Relaxed structures: Ama2 Sr2SnS4(100) on Cmcm NaAlF4(010)

2 cells of Sr2SnS4(100) on 4 of NaAlF4(010), with [001] along [100]; the film is strained by +1.0% and −0.9% in the plane and +0.2% along its normal. The learned potential PET-MAD placed the film on the substrate, for up to three pairs of terminations. DFT then relaxed up to 6 Å on each side of the interface, with the rest of the substrate held and the rest of the film rigid, and the same atoms of each slab alone.

The interface (24 Al, 96 F, 24 Na, 32 S, 8 Sn and 16 Sr atoms), relaxed in r2SCAN+rVV10:
200
Lattice="7.2127 0 0 0 10.4296 0 0 0 56" pbc="T T F"
F 3.605 0.036 7.543
F 7.211 0.036 7.543
Na 1.801 3.917 7.535
Na 5.407 3.917 7.535
F 3.605 5.251 7.543
F 7.211 5.251 7.543
Na 1.801 9.132 7.535
Na 5.407 9.132 7.535
F 3.606 2.583 7.553
F 7.212 2.583 7.553
F 3.606 7.798 7.553
F 7.212 7.798 7.553
Al 0 1.304 8.758
Al 3.606 1.304 8.758
Al 0 6.519 8.758
Al 3.606 6.519 8.758
F 1.802 1.302 8.852
F 5.409 1.302 8.852
F 1.802 6.516 8.852
F 5.409 6.516 8.852
F 3.604 2.602 10.064
F 7.21 2.602 10.064
F 0 5.211 10.056
F 3.606 5.211 10.056
F 3.604 7.816 10.064
F 7.21 7.816 10.064
F 0 10.426 10.056
F 3.606 10.426 10.056
Al 0.001 3.911 11.332
F 1.803 3.912 11.266
Al 3.607 3.911 11.332
F 5.41 3.912 11.266
Al 0.001 9.126 11.332
F 1.803 9.127 11.266
Al 3.607 9.126 11.332
F 5.41 9.127 11.266
F 0 2.666 12.594
F 3.606 2.666 12.594
F 0 5.156 12.594
F 3.606 5.156 12.594
F 0 7.881 12.594
F 3.606 7.881 12.594
F 0 10.371 12.594
F 3.606 10.371 12.594
Na 1.803 1.304 12.948
Na 5.41 1.304 12.948
Na 1.803 6.518 12.948
Na 5.41 6.518 12.948
Na 0 3.911 14.563
Na 3.606 3.911 14.563
Na 0 9.126 14.563
Na 3.606 9.126 14.563
F 1.803 0.059 14.916
F 5.41 0.059 14.916
F 1.803 2.549 14.916
F 5.41 2.549 14.916
F 1.803 5.274 14.916
F 5.41 5.274 14.916
F 1.803 7.764 14.916
F 5.41 7.764 14.916
F 0 1.304 16.243
Al 1.803 1.304 16.18
F 3.606 1.304 16.243
Al 5.41 1.304 16.18
F 0 6.518 16.243
Al 1.803 6.518 16.18
F 3.606 6.518 16.243
Al 5.41 6.518 16.18
F 1.803 0 17.447
F 5.41 0 17.447
F 1.803 2.607 17.447
F 5.41 2.607 17.447
F 1.803 5.215 17.447
F 5.41 5.215 17.447
F 1.803 7.822 17.447
F 5.41 7.822 17.447
F 0 3.911 18.65
F 3.606 3.911 18.65
F 0 9.126 18.65
F 3.606 9.126 18.65
Al 1.803 3.911 18.713
Al 5.41 3.911 18.713
Al 1.803 9.126 18.713
Al 5.41 9.126 18.713
F 1.803 2.666 19.977
F 5.41 2.666 19.977
F 1.803 5.156 19.977
F 5.41 5.156 19.977
F 1.803 7.881 19.977
F 5.41 7.881 19.977
F 1.803 10.371 19.977
F 5.41 10.371 19.977
Na 0 1.304 20.331
Na 3.606 1.304 20.331
Na 0 6.518 20.331
Na 3.606 6.518 20.331
Na 1.803 3.911 21.945
Na 5.41 3.911 21.945
Na 1.803 9.126 21.945
Na 5.41 9.126 21.945
F 0 0.059 22.299
F 3.606 0.059 22.299
F 0 2.549 22.299
F 3.606 2.549 22.299
F 0 5.274 22.299
F 3.606 5.274 22.299
F 0 7.764 22.299
F 3.606 7.764 22.299
F 5.412 1.218 23.549
Al 3.621 6.52 23.548
Al 7.197 6.523 23.544
Al 3.622 1.302 23.573
Al 7.202 1.306 23.576
F 1.803 6.397 23.618
F 1.806 1.387 23.7
F 5.41 6.632 23.657
F 3.811 2.617 24.827
F 7.009 2.64 24.82
F 3.681 5.219 24.82
F 0.2 7.833 24.807
F 0.018 10.419 24.831
F 3.614 10.407 24.825
F 7.144 5.269 24.874
F 3.415 7.796 24.852
F 1.796 3.819 25.724
F 5.422 8.896 25.89
Na 1.734 6.511 26.013
Al 3.576 3.86 26.125
Al 0.026 3.854 26.159
Al 3.658 9.173 26.166
Al 7.196 9.156 26.159
F 1.825 9.262 26.19
F 5.405 4.085 26.303
F 3.251 5.236 27.221
F 3.459 2.645 27.349
F 0.358 5.161 27.327
F 0.11 7.771 27.273
F 3.614 7.809 27.33
F 6.96 10.38 27.346
F 0.088 2.608 27.351
F 3.843 10.394 27.372
Na 5.568 6.285 27.561
Na 1.765 1.126 27.854
Na 5.415 1.499 28.222
Sr 2.348 6.636 29.08
S 4.787 4.451 29.673
S 1.428 9.437 29.682
S 0.452 2.276 31.085
S 4.716 0.811 31.322
S 4.153 7.46 31.264
Sn 6.456 4.33 31.365
Sn 3.004 9.588 31.441
S 0.921 6.047 31.543
Sr 6.674 8.75 31.73
Sr 3.041 3.28 31.805
S 5.274 4.287 33.479
S 1.724 9.61 33.494
Sr 6.548 1.532 33.831
Sr 2.898 6.719 33.867
S 1.613 3.832 34.464
S 5.236 9.068 34.458
S 0.554 0.729 36.402
S 4.73 2.113 36.401
Sn 3.032 3.792 36.402
Sr 6.721 4.709 36.403
S 4.161 5.943 36.402
S 1.123 7.328 36.401
Sn 6.638 9.006 36.402
Sr 3.115 9.924 36.403
S 1.631 3.848 38.352
S 5.237 9.062 38.352
Sr 6.439 1.475 38.905
Sr 2.833 6.69 38.905
S 5.24 4.322 39.455
S 1.634 9.537 39.455
S 4.708 0.847 41.409
S 0.554 2.221 41.409
Sr 3.106 3.479 41.408
Sn 6.628 4.37 41.411
S 1.102 6.062 41.409
S 4.161 7.436 41.409
Sr 6.713 8.694 41.408
Sn 3.021 9.584 41.411
S 5.237 4.324 43.362
S 1.63 9.539 43.362
Sr 6.452 1.48 43.919
Sr 2.885 6.641 43.958
S 1.654 3.874 44.38
S 5.303 9.018 44.389
Sr 6.63 4.986 45.998
Sr 3.145 9.729 46.238
S 0.665 0.706 46.372
S 4.518 2.169 46.374
S 1.118 7.386 46.427
Sn 6.645 9.036 46.399
Sn 2.805 3.881 46.511
S 4.021 5.936 46.666
S 1.097 3.79 48.201
S 5.243 9.318 48.316
Sr 6.344 1.621 48.489

The strained slab of Ama2 Sr2SnS4(100) alone (32 S, 8 Sn and 16 Sr atoms), relaxed in r2SCAN+rVV10:
56
Lattice="7.2127 0 0 0 10.4296 0 0 0 33.6" pbc="T T F"
Sr 2.735 6.564 7.198
S 1.654 9.289 7.385
S 4.695 4.4 7.516
S 0.414 2.26 9.021
Sn 6.406 4.306 9.2
S 4.744 0.789 9.263
S 0.899 6.027 9.327
S 4.276 7.466 9.328
Sn 3.051 9.572 9.306
Sr 6.762 8.866 9.452
Sr 3.027 3.173 9.706
S 5.25 4.305 11.325
S 1.701 9.6 11.31
Sr 6.511 1.531 11.741
Sr 2.848 6.688 11.775
S 5.257 9.078 12.344
S 1.609 3.832 12.352
S 0.563 0.736 14.287
S 4.738 2.12 14.286
Sn 3.04 3.799 14.287
Sr 6.73 4.717 14.288
S 4.169 5.951 14.287
S 1.132 7.335 14.286
Sn 6.646 9.014 14.287
Sr 3.123 9.931 14.288
S 1.64 3.855 16.236
S 5.246 9.07 16.236
Sr 6.448 1.482 16.79
Sr 2.841 6.697 16.79
S 5.248 4.329 17.339
S 1.642 9.544 17.339
S 4.717 0.855 19.293
S 0.563 2.228 19.294
Sr 3.115 3.486 19.293
Sn 6.636 4.377 19.296
S 1.111 6.069 19.293
S 4.169 7.443 19.294
Sr 6.721 8.701 19.293
Sn 3.03 9.592 19.296
S 5.245 4.332 21.247
S 1.639 9.547 21.247
Sr 6.461 1.487 21.803
Sr 2.894 6.648 21.842
S 1.663 3.881 22.265
S 5.311 9.025 22.274
Sr 6.638 4.994 23.883
Sr 3.154 9.736 24.122
S 0.674 0.713 24.256
S 4.526 2.176 24.259
S 1.127 7.393 24.312
Sn 6.654 9.043 24.283
Sn 2.813 3.888 24.396
S 4.029 5.944 24.55
S 1.106 3.797 26.085
S 5.251 9.325 26.201
Sr 6.353 1.628 26.374
